Relaxed structures: P-6m2 TaN(11-20) on R-3c Al2O3(01-12)

5 cells of TaN(11-20) on 3 of Al2O3(01-12), with [1-100] along [01-1-1]; the film is strained by +0.8% and −1.1% in the plane and +0.1% along its normal. The learned potential PET-MAD placed the film on the substrate, for up to three pairs of terminations. DFT then relaxed up to 6 Å on each side of the interface, with the rest of the substrate held and the rest of the film rigid, and the same atoms of each slab alone.

The interface (60 Al, 40 N, 90 O and 40 Ta atoms), relaxed in r2SCAN+rVV10:
230
Lattice="0 5.1145 0 -14.2472 0 0 0 0 43.2" pbc="T T F"
O -11.106 1.017 7.549
O -6.357 1.017 7.549
O -1.608 1.017 7.549
O -10.264 3.575 7.551
O -5.515 3.575 7.551
O -0.766 3.575 7.551
Al -9.633 0.123 7.958
Al -4.884 0.123 7.958
Al -0.135 0.123 7.958
Al -11.737 2.68 7.958
Al -6.988 2.68 7.958
Al -2.239 2.68 7.958
O -13.317 1.597 8.464
O -8.568 1.597 8.464
O -3.819 1.597 8.464
O -12.803 4.154 8.464
O -8.053 4.154 8.464
O -3.304 4.154 8.464
Al -11.89 0.474 9.239
Al -7.141 0.474 9.239
Al -2.392 0.474 9.239
Al -14.229 3.032 9.24
Al -9.48 3.032 9.24
Al -4.731 3.032 9.24
O -11.137 2.291 9.688
O -6.388 2.291 9.688
O -1.639 2.291 9.688
O -10.233 4.849 9.689
O -5.484 4.849 9.689
O -0.735 4.849 9.689
O -12.609 0.562 10.965
O -7.86 0.562 10.965
O -3.111 0.562 10.965
O -13.511 3.118 10.965
O -8.762 3.118 10.965
O -4.013 3.118 10.965
Al -11.872 2.348 11.351
Al -7.122 2.348 11.351
Al -2.373 2.348 11.351
Al -9.499 4.905 11.352
Al -4.75 4.905 11.352
Al -0.001 4.905 11.352
O -10.418 1.233 12.059
O -5.669 1.233 12.059
O -0.92 1.233 12.059
O -10.953 3.791 12.059
O -6.203 3.791 12.059
O -1.454 3.791 12.059
Al -11.873 0.119 12.767
Al -7.124 0.119 12.767
Al -2.374 0.119 12.767
Al -9.498 2.676 12.767
Al -4.749 2.676 12.767
Al 0 2.676 12.767
O -12.6 1.909 13.122
O -7.851 1.909 13.122
O -3.102 1.909 13.122
O -13.52 4.466 13.122
O -8.771 4.466 13.122
O -4.022 4.466 13.122
O -11.145 0.206 14.467
O -6.396 0.206 14.467
O -1.647 0.206 14.467
O -10.225 2.763 14.467
O -5.476 2.763 14.467
O -0.727 2.763 14.467
Al -11.873 1.996 14.822
Al -7.124 1.996 14.822
Al -2.374 1.996 14.822
Al -9.498 4.553 14.822
Al -4.749 4.553 14.822
Al 0 4.553 14.822
O -13.327 0.881 15.531
O -8.578 0.881 15.531
O -3.829 0.881 15.531
O -12.793 3.438 15.531
O -8.044 3.438 15.531
O -3.295 3.438 15.531
Al -9.498 2.323 16.238
Al -4.749 2.323 16.238
Al 0 2.323 16.238
Al -11.873 4.881 16.238
Al -7.124 4.881 16.238
Al -2.374 4.881 16.238
O -11.145 1.556 16.594
O -6.396 1.556 16.594
O -1.647 1.556 16.594
O -10.225 4.114 16.594
O -5.476 4.114 16.594
O -0.727 4.114 16.594
O -13.52 2.411 17.939
O -8.771 2.411 17.939
O -4.022 2.411 17.939
O -12.6 4.968 17.939
O -7.851 4.968 17.939
O -3.102 4.968 17.939
Al -11.873 1.643 18.294
Al -7.124 1.643 18.294
Al -2.374 1.643 18.294
Al -9.498 4.201 18.294
Al -4.749 4.201 18.294
Al 0 4.201 18.294
O -10.42 0.525 18.999
O -5.675 0.527 18.987
O -0.914 0.528 18.988
O -10.954 3.088 19.019
O -6.208 3.086 19.003
O -1.449 3.081 18.999
Al -14.234 1.964 19.729
Al -9.526 1.973 19.721
Al -4.743 1.961 19.692
Al -11.876 4.538 19.749
Al -7.132 4.526 19.689
Al -2.359 4.524 19.692
O -7.871 1.208 20.04
O -12.594 1.2 20.113
O -3.106 1.203 20.056
O -13.514 3.759 20.119
O -8.764 3.764 20.102
O -4.022 3.763 20.052
O -10.188 2.002 21.424
O -5.491 2.016 21.366
O -0.693 1.986 21.398
O -11.149 4.638 21.444
O -1.657 4.612 21.374
O -6.378 4.677 21.384
Al -7.141 1.315 21.678
Al -2.352 1.267 21.74
Al -4.733 3.888 21.729
Al -11.854 1.256 21.848
Al -0.011 3.84 21.844
Al -9.518 3.875 21.808
O -3.283 2.717 22.448
O -8.454 0.181 22.545
O -3.837 0.186 22.496
O -7.949 2.718 22.544
O -12.775 2.692 22.632
O -13.291 0.133 22.686
Al -4.738 1.765 23.142
Al -6.982 4.17 23.115
Al -2.387 4.14 23.155
Al -9.412 1.729 23.257
Al -0.062 1.69 23.275
O -0.853 3.323 23.422
O -10.181 3.373 23.436
O -5.435 3.407 23.359
Al -11.796 4.088 23.386
O -1.711 0.762 23.504
O -11.081 0.82 23.684
O -6.243 0.805 23.862
Ta -1.703 0.802 25.531
N -11.863 4.153 25.494
N -3.174 4.236 25.487
Ta -4.68 0.472 25.551
Ta -10.291 0.641 25.582
Ta -7.58 0.657 25.589
Ta -13.213 0.641 25.656
N -6.204 4.147 25.707
N -8.92 4.272 25.733
N -0.387 4.352 25.782
N -3.257 1.559 26.937
Ta -4.673 3.23 26.916
Ta -10.375 3.293 26.949
Ta -1.818 3.359 26.943
N -11.778 1.595 26.971
N -8.951 1.592 27.023
N -6.084 1.553 26.955
N -0.395 1.628 27.043
Ta -13.236 3.297 26.957
Ta -7.531 3.301 27.002
Ta -4.669 0.703 28.439
N -11.799 4.119 28.447
N -3.251 4.116 28.437
Ta -13.222 0.731 28.481
Ta -10.375 0.722 28.474
Ta -7.522 0.718 28.477
Ta -1.83 0.733 28.477
N -8.961 4.12 28.481
N -6.091 4.096 28.463
N -0.405 4.138 28.483
N -11.801 1.581 29.933
N -8.949 1.576 29.937
N -6.093 1.571 29.927
N -3.257 1.577 29.923
N -0.402 1.584 29.937
Ta -13.225 3.28 29.924
Ta -10.377 3.277 29.921
Ta -7.524 3.271 29.931
Ta -4.673 3.27 29.909
Ta -1.828 3.282 29.917
Ta -13.223 0.713 31.398
Ta -10.374 0.713 31.398
Ta -7.525 0.713 31.398
Ta -4.675 0.713 31.398
Ta -1.826 0.713 31.398
N -11.801 4.136 31.393
N -8.951 4.136 31.393
N -6.102 4.136 31.393
N -3.253 4.136 31.393
N -0.403 4.136 31.393
N -11.801 1.564 32.835
N -8.951 1.564 32.835
N -6.102 1.564 32.835
N -3.252 1.564 32.835
N -0.403 1.564 32.835
Ta -13.222 3.269 32.851
Ta -10.373 3.269 32.851
Ta -7.524 3.269 32.851
Ta -4.674 3.269 32.851
Ta -1.825 3.269 32.851
N -11.799 4.124 34.345
N -8.949 4.124 34.345
N -6.1 4.124 34.345
N -3.251 4.124 34.345
N -0.401 4.124 34.345
Ta -13.22 0.724 34.365
Ta -10.371 0.724 34.365
Ta -7.521 0.724 34.365
Ta -4.672 0.724 34.365
Ta -1.822 0.724 34.365
N -11.796 1.656 35.647
N -8.946 1.656 35.647
N -6.097 1.656 35.647
N -3.247 1.656 35.647
N -0.398 1.656 35.647
Ta -13.221 3.143 35.695
Ta -10.372 3.143 35.695
Ta -7.522 3.143 35.695
Ta -4.673 3.143 35.695
Ta -1.823 3.143 35.695

The strained slab of P-6m2 TaN(11-20) alone (40 N and 40 Ta atoms), relaxed in r2SCAN+rVV10:
80
Lattice="0 5.1145 0 -14.2472 0 0 0 0 24" pbc="T T F"
Ta -13.245 0.646 6.951
Ta -10.396 0.646 6.951
Ta -7.547 0.646 6.951
Ta -4.697 0.646 6.951
Ta -1.848 0.646 6.951
N -11.821 4.284 7.019
N -8.972 4.284 7.019
N -6.122 4.284 7.02
N -3.273 4.284 7.019
N -0.423 4.284 7.019
N -11.821 1.627 8.308
N -8.971 1.627 8.308
N -6.122 1.627 8.308
N -3.273 1.627 8.308
N -0.423 1.627 8.308
Ta -13.246 3.324 8.3
Ta -10.396 3.324 8.3
Ta -7.547 3.324 8.3
Ta -4.697 3.324 8.3
Ta -1.848 3.324 8.3
Ta -13.245 0.753 9.799
Ta -10.396 0.753 9.799
Ta -7.547 0.753 9.799
Ta -4.697 0.753 9.799
Ta -1.848 0.753 9.799
N -11.821 4.15 9.805
N -8.972 4.15 9.805
N -6.122 4.15 9.805
N -3.273 4.15 9.805
N -0.423 4.15 9.805
N -11.821 1.605 11.27
N -8.971 1.605 11.27
N -6.122 1.605 11.27
N -3.273 1.605 11.27
N -0.423 1.605 11.27
Ta -13.246 3.304 11.259
Ta -10.396 3.304 11.259
Ta -7.547 3.304 11.259
Ta -4.697 3.304 11.259
Ta -1.848 3.304 11.259
Ta -13.245 0.744 12.736
Ta -10.396 0.744 12.736
Ta -7.546 0.744 12.736
Ta -4.697 0.744 12.736
Ta -1.847 0.744 12.736
N -11.822 4.166 12.732
N -8.973 4.166 12.732
N -6.123 4.166 12.732
N -3.274 4.166 12.732
N -0.425 4.166 12.732
N -11.822 1.594 14.173
N -8.973 1.594 14.173
N -6.123 1.594 14.173
N -3.274 1.594 14.173
N -0.424 1.594 14.173
Ta -13.244 3.299 14.189
Ta -10.394 3.299 14.189
Ta -7.545 3.299 14.189
Ta -4.696 3.299 14.189
Ta -1.846 3.299 14.189
Ta -13.242 0.754 15.703
Ta -10.392 0.754 15.703
Ta -7.543 0.754 15.703
Ta -4.693 0.754 15.703
Ta -1.844 0.754 15.703
N -11.82 4.154 15.683
N -8.971 4.154 15.683
N -6.121 4.154 15.683
N -3.272 4.154 15.683
N -0.422 4.154 15.683
N -11.817 1.687 16.985
N -8.968 1.687 16.985
N -6.118 1.687 16.985
N -3.269 1.687 16.985
N -0.419 1.687 16.985
Ta -13.242 3.173 17.033
Ta -10.393 3.173 17.033
Ta -7.544 3.173 17.033
Ta -4.694 3.173 17.033
Ta -1.845 3.173 17.033
